Relaxed crystal structures

LiMgSi (P-62m), relaxed in r2SCAN:
{"group": "P-62m", "cell": {"a": 7.452, "c": 3.138}, "sites": [["Mg", "3f", 0.3739, 0, 0], ["Li", "3g", 0.7173, 0, 0.5], ["Si", "1a", 0, 0, 0], ["Si", "2d", "1/3", "2/3", 0.5]]}

LiMgSi (P-62m), relaxed in r2SCAN:
{"group": "P-62m", "cell": {"a": 7.553, "c": 3.184}, "sites": [["Li", "3f", 0.3767, 0, 0], ["Mg", "3g", 0.7088, 0, 0.5], ["Si", "1a", 0, 0, 0], ["Si", "2d", "1/3", "2/3", 0.5]]}

Li3Mg3Al2Si (P-62m), relaxed in r2SCAN:
{"group": "P-62m", "cell": {"a": 7.831, "c": 3.058}, "sites": [["Mg", "3f", 0.3591, 0, 0], ["Li", "3g", 0.7209, 0, 0.5], ["Si", "1a", 0, 0, 0], ["Al", "2d", "1/3", "2/3", 0.5]]}

Mg3NiAl3Si2 (P-62m), relaxed in r2SCAN:
{"group": "P-62m", "cell": {"a": 6.639, "c": 3.872}, "sites": [["Mg", "3f", 0.3978, 0, 0], ["Al", "3g", 0.7599, 0, 0.5], ["Ni", "1a", 0, 0, 0], ["Si", "2d", "1/3", "2/3", 0.5]]}

Mg3BeAl3Si2 (P-62m), relaxed in r2SCAN:
{"group": "P-62m", "cell": {"a": 6.597, "c": 3.982}, "sites": [["Mg", "3f", 0.4022, 0, 0], ["Al", "3g", 0.7583, 0, 0.5], ["Be", "1a", 0, 0, 0], ["Si", "2d", "1/3", "2/3", 0.5]]}

Mg3CuAl3Si2 (P3m1), relaxed in r2SCAN:
{"group": "P3m1", "cell": {"a": 4.257, "c": 10.713}, "sites": [["Cu", "1a", 0, 0, 0], ["Al", "1c", "2/3", "1/3", 0.053], ["Al", "1b", "1/3", "2/3", 0.9282], ["Al", "1a", 0, 0, 0.2226], ["Si", "1c", "2/3", "1/3", 0.3118], ["Mg", "1b", "1/3", "2/3", 0.4123], ["Mg", "1c", "2/3", "1/3", 0.5814], ["Si", "1b", "1/3", "2/3", 0.6683], ["Mg", "1a", 0, 0, 0.7621]]}

Mg3CuAl3Si2 (P-6), relaxed in r2SCAN:
{"group": "P-6", "cell": {"a": 6.782, "c": 3.855}, "sites": [["Mg", "3j", 0.4001, 0.9861, 0], ["Al", "3k", 0.7312, 0.9937, 0.5], ["Si", "1a", 0, 0, 0], ["Cu", "1d", "1/3", "2/3", 0.5], ["Si", "1f", "2/3", "1/3", 0.5]]}
